Relaxed structures: F-43m LiZnP(110) on Fd-3m Si(100)

4 cells of LiZnP(110) on 6 of Si(100), with [001] along [001]; the film is strained by +1.2% and −4.5% in the plane and +1.2% along its normal. The learned potential PET-MAD placed the film on the substrate, for up to three pairs of terminations. DFT then relaxed up to 6 Å on each side of the interface, with the rest of the substrate held and the rest of the film rigid, and the same atoms of each slab alone.

The interface (12 H, 44 Li, 44 P, 102 Si and 44 Zn atoms), relaxed in r2SCAN+rVV10:
246
Lattice="3.8403 3.8403 0 -11.5209 11.5209 0 0 0 60.48" pbc="T T F"
H -1.918 5.5 7.456
H 1.923 5.5 7.456
H -5.758 9.34 7.456
H -1.918 9.34 7.456
H -9.598 13.18 7.456
H -5.758 13.18 7.456
H -1.926 3.691 8.606
H 1.915 3.691 8.606
H -5.766 7.531 8.606
H -1.926 7.531 8.606
H -9.606 11.371 8.606
H -5.766 11.371 8.606
Si -1.92 2.223 8.83
Si 1.92 2.223 8.83
Si -5.761 6.063 8.83
Si -1.92 6.063 8.83
Si -9.601 9.904 8.83
Si -5.761 9.904 8.83
Si -0.001 1.895 10.121
Si -3.842 5.736 10.121
Si -0.001 5.736 10.121
Si -7.682 9.576 10.121
Si -3.842 9.576 10.121
Si -7.682 13.416 10.121
Si 0 3.818 11.477
Si -3.84 7.658 11.477
Si 0 7.658 11.477
Si -7.68 11.498 11.477
Si -3.84 11.498 11.477
Si -7.68 15.339 11.477
Si -1.92 3.842 12.833
Si 1.92 3.842 12.833
Si -5.761 7.683 12.833
Si -1.92 7.683 12.833
Si -9.601 11.523 12.833
Si -5.761 11.523 12.833
Si -1.92 1.92 14.188
Si 1.92 1.92 14.188
Si -5.76 5.76 14.188
Si -1.92 5.76 14.188
Si -9.601 9.601 14.188
Si -5.76 9.601 14.188
Si 0 1.92 15.546
Si -3.84 5.76 15.546
Si 0 5.76 15.546
Si -7.681 9.601 15.546
Si -3.84 9.601 15.546
Si -7.681 13.441 15.546
Si 0 0 16.903
Si -3.84 3.84 16.903
Si 0 3.84 16.903
Si -7.681 7.681 16.903
Si -3.84 7.681 16.903
Si -7.681 11.521 16.903
Si -1.92 3.84 18.261
Si 1.92 3.84 18.261
Si -5.76 7.681 18.261
Si -1.92 7.681 18.261
Si -9.601 11.521 18.261
Si -5.76 11.521 18.261
Si -1.92 1.92 19.619
Si 1.92 1.92 19.619
Si -5.76 5.76 19.619
Si -1.92 5.76 19.619
Si -9.601 9.601 19.619
Si -5.76 9.601 19.619
Si 0 1.92 20.977
Si -3.84 5.76 20.977
Si 0 5.76 20.977
Si -7.681 9.601 20.977
Si -3.84 9.601 20.977
Si -7.681 13.441 20.977
Si 0 0 22.334
Si -3.84 3.84 22.334
Si 0 3.84 22.334
Si -7.681 7.681 22.334
Si -3.84 7.681 22.334
Si -7.681 11.521 22.334
Si -1.92 3.84 23.692
Si 1.92 3.84 23.692
Si -5.76 7.681 23.692
Si -1.92 7.681 23.692
Si -9.601 11.521 23.692
Si -5.76 11.521 23.692
Si -1.92 1.92 25.05
Si 1.92 1.92 25.05
Si -5.76 5.76 25.05
Si -1.92 5.76 25.05
Si -9.601 9.601 25.05
Si -5.76 9.601 25.05
Si 0.004 1.914 26.329
Si -3.84 5.769 26.32
Si 0.001 5.757 26.413
Si -7.677 9.591 26.425
Si -3.844 9.641 26.482
Si -7.687 13.397 26.482
Si -0.044 0.063 27.712
Si -0.007 3.775 27.7
Si -3.833 3.906 27.683
Si -3.817 7.613 27.705
Si -7.69 7.765 27.912
Si -7.671 11.421 27.899
Si -1.922 3.836 29.025
Si -1.882 7.594 29.037
Si 1.883 3.855 29.074
Si -5.649 7.68 29.144
Si -9.714 11.503 29.124
Si -5.759 11.478 29.417
Si -1.276 5.705 30.305
Si 1.192 5.801 30.288
Si -2.296 9.508 30.299
Si -9.279 13.459 30.377
Si -4.809 9.435 30.525
Si -6.833 13.589 30.511
Li -6.016 11.293 32.114
Zn 0.715 1.814 32.325
P -1.778 2.468 32.345
Li 2.405 3.828 32.327
Zn -2.336 5.015 32.34
P -4.85 5.562 32.279
Li -0.446 6.928 32.447
Zn -5.32 8.031 32.534
P -10.552 10.887 32.517
P -7.66 8.268 32.568
Li -3.4 9.803 32.672
Zn -8.415 10.32 33.057
P 1.425 2.896 34.444
Li -0.951 3.446 34.449
Zn 0.995 5.322 34.375
P -1.442 5.856 34.441
Li -3.868 6.372 34.426
Zn -1.922 8.281 34.438
Zn -7.708 13.911 34.52
P -4.283 8.746 34.606
Li -6.646 9.167 34.631
Zn -4.744 11.165 34.585
P -7.17 11.581 34.555
Li -9.611 12.058 34.56
Zn 0.468 1.978 36.523
P -1.926 2.453 36.478
Li 2.387 3.884 36.498
Zn -2.382 4.874 36.509
P -4.768 5.343 36.498
Li -0.478 6.782 36.51
P -10.572 11.092 36.541
Zn -5.246 7.736 36.569
P -7.663 8.225 36.605
Li -3.316 9.682 36.589
Zn -8.154 10.611 36.563
Li -6.224 12.541 36.571
P 1.448 2.938 38.57
Li -0.952 3.419 38.57
Zn 0.968 5.339 38.57
P -1.432 5.819 38.57
Li -3.832 6.299 38.57
Zn -1.912 8.219 38.57
P -4.312 8.699 38.57
Li -6.712 9.179 38.57
Zn -4.792 11.099 38.57
P -7.192 11.579 38.57
Li -9.593 12.059 38.57
Zn -7.673 13.979 38.57
Zn 0.488 1.978 40.606
P -1.912 2.458 40.606
Li 2.408 3.899 40.606
Zn -2.392 4.859 40.606
P -4.792 5.339 40.606
Li -0.472 6.779 40.606
Zn -5.272 7.739 40.606
P -7.673 8.219 40.606
Li -3.352 9.659 40.606
Zn -8.153 10.619 40.606
P -10.553 11.099 40.606
Li -6.232 12.539 40.606
P 1.448 2.938 42.641
Li -0.952 3.419 42.641
Zn 0.968 5.339 42.641
P -1.432 5.819 42.641
Li -3.832 6.299 42.641
Zn -1.912 8.219 42.641
P -4.312 8.699 42.641
Li -6.712 9.179 42.641
Zn -4.792 11.099 42.641
P -7.192 11.579 42.641
Li -9.593 12.059 42.641
Zn -7.673 13.979 42.641
Zn 0.488 1.978 44.677
P -1.912 2.458 44.677
Li 2.408 3.899 44.677
Zn -2.392 4.859 44.677
P -4.792 5.339 44.677
Li -0.472 6.779 44.677
Zn -5.272 7.739 44.677
P -7.673 8.219 44.677
Li -3.352 9.659 44.677
Zn -8.153 10.619 44.677
P -10.553 11.099 44.677
Li -6.232 12.539 44.677
P 1.448 2.938 46.712
Li -0.952 3.419 46.712
Zn 0.968 5.339 46.712
P -1.432 5.819 46.712
Li -3.832 6.299 46.712
Zn -1.912 8.219 46.712
P -4.312 8.699 46.712
Li -6.712 9.179 46.712
Zn -4.792 11.099 46.712
P -7.192 11.579 46.712
Li -9.593 12.059 46.712
Zn -7.673 13.979 46.712
Zn 0.482 1.973 48.731
P -1.915 2.455 48.726
Li 2.405 3.895 48.734
Zn -2.398 4.853 48.731
P -4.795 5.336 48.726
Li -0.475 6.775 48.734
Zn -5.279 7.733 48.731
P -7.675 8.216 48.726
Li -3.355 9.656 48.734
Zn -8.159 10.613 48.731
P -10.555 11.096 48.726
Li -6.236 12.536 48.734
Li -0.931 3.442 50.724
Li -3.811 6.322 50.724
Li -6.691 9.202 50.724
Li -9.571 12.082 50.724
P 1.471 2.961 50.791
Zn 1.001 5.371 50.803
P -1.409 5.841 50.791
Zn -1.88 8.252 50.803
P -4.289 8.721 50.791
Zn -4.76 11.132 50.803
P -7.17 11.601 50.791
Zn -7.64 14.012 50.803
Zn 0.243 1.737 52.389
Zn -2.637 4.618 52.389
Zn -5.518 7.498 52.389
Zn -8.398 10.378 52.389
P -1.942 2.43 52.853
P -4.822 5.31 52.853
P -7.703 8.191 52.853
P -10.583 11.071 52.853
Li 2.308 3.8 53.053
Li -0.572 6.68 53.053
Li -3.453 9.56 53.053
Li -6.333 12.441 53.053

The strained slab of F-43m LiZnP(110) alone (44 Li, 44 P and 44 Zn atoms), relaxed in r2SCAN+rVV10:
132
Lattice="3.8403 3.8403 0 -11.5209 11.5209 0 0 0 34.56" pbc="T T F"
Li 2.297 3.776 6.827
Li -0.583 6.658 6.828
Li -3.462 9.536 6.828
Li -6.342 12.416 6.829
P -1.937 2.421 7.05
P -4.816 5.302 7.05
P -10.577 11.062 7.05
P -7.697 8.182 7.05
Zn 0.239 1.716 7.553
Zn -2.641 4.597 7.553
Zn -5.522 7.477 7.553
Zn -8.402 10.357 7.553
P 1.473 2.95 9.135
Zn 1.001 5.359 9.1
P -1.407 5.83 9.135
Zn -1.879 8.239 9.1
P -4.287 8.711 9.136
Zn -4.759 11.119 9.1
P -7.168 11.591 9.135
Zn -7.639 13.999 9.1
Li -0.929 3.429 9.185
Li -3.809 6.309 9.186
Li -6.689 9.189 9.185
Li -9.57 12.069 9.185
Zn 0.489 1.966 11.192
P -1.911 2.446 11.188
Li 2.411 3.888 11.185
Zn -2.392 4.846 11.192
P -4.791 5.326 11.188
Li -0.47 6.768 11.185
Zn -5.272 7.726 11.192
P -7.672 8.207 11.188
Li -3.35 9.648 11.185
Zn -8.152 10.606 11.192
P -10.552 11.087 11.188
Li -6.23 12.528 11.185
P 1.453 2.93 13.213
Li -0.947 3.41 13.213
Zn 0.973 5.33 13.213
P -1.427 5.81 13.213
Li -3.827 6.29 13.213
Zn -1.907 8.21 13.213
P -4.307 8.69 13.213
Li -6.707 9.17 13.213
Zn -4.787 11.09 13.213
P -7.187 11.57 13.213
Li -9.588 12.05 13.213
Zn -7.668 13.971 13.213
Zn 0.493 1.97 15.248
P -1.907 2.45 15.248
Li 2.413 3.89 15.248
Zn -2.387 4.85 15.248
P -4.787 5.33 15.248
Li -0.467 6.77 15.248
Zn -5.267 7.73 15.248
P -7.668 8.21 15.248
Li -3.347 9.65 15.248
Zn -8.148 10.61 15.248
P -10.548 11.09 15.248
Li -6.227 12.53 15.248
P 1.453 2.93 17.284
Li -0.947 3.41 17.284
Zn 0.973 5.33 17.284
P -1.427 5.81 17.284
Li -3.827 6.29 17.284
Zn -1.907 8.21 17.284
P -4.307 8.69 17.284
Li -6.707 9.17 17.284
Zn -4.787 11.09 17.284
P -7.187 11.57 17.284
Li -9.588 12.05 17.284
Zn -7.668 13.971 17.284
Zn 0.493 1.97 19.319
P -1.907 2.45 19.319
Li 2.413 3.89 19.319
Zn -2.387 4.85 19.319
P -4.787 5.33 19.319
Li -0.467 6.77 19.319
Zn -5.267 7.73 19.319
P -7.668 8.21 19.319
Li -3.347 9.65 19.319
Zn -8.148 10.61 19.319
P -10.548 11.09 19.319
Li -6.227 12.53 19.319
P 1.453 2.93 21.355
Li -0.947 3.41 21.355
Zn 0.973 5.33 21.355
P -1.427 5.81 21.355
Li -3.827 6.29 21.355
Zn -1.907 8.21 21.355
P -4.307 8.69 21.355
Li -6.707 9.17 21.355
Zn -4.787 11.09 21.355
P -7.187 11.57 21.355
Li -9.588 12.05 21.355
Zn -7.668 13.971 21.355
Zn 0.487 1.964 23.373
P -1.91 2.447 23.368
Li 2.41 3.886 23.376
Zn -2.393 4.844 23.373
P -4.79 5.327 23.368
Li -0.47 6.767 23.376
Zn -5.274 7.724 23.373
P -7.67 8.207 23.368
Li -3.35 9.647 23.376
Zn -8.154 10.604 23.373
P -10.55 11.087 23.368
Li -6.231 12.527 23.376
P 1.476 2.952 25.433
Li -0.926 3.433 25.366
Zn 1.006 5.363 25.445
P -1.404 5.832 25.433
Li -3.806 6.313 25.366
Zn -1.874 8.243 25.445
P -4.284 8.713 25.433
Li -6.686 9.193 25.366
Zn -4.755 11.123 25.445
P -7.165 11.593 25.433
Li -9.566 12.074 25.366
Zn -7.635 14.003 25.445
Zn 0.248 1.728 27.031
Zn -2.632 4.609 27.031
Zn -5.513 7.489 27.031
Zn -8.393 10.369 27.031
P -1.937 2.421 27.495
P -4.817 5.301 27.495
P -7.698 8.182 27.495
P -10.578 11.062 27.495
Li 2.313 3.791 27.695
Li -0.567 6.671 27.695
Li -3.447 9.552 27.695
Li -6.328 12.432 27.695
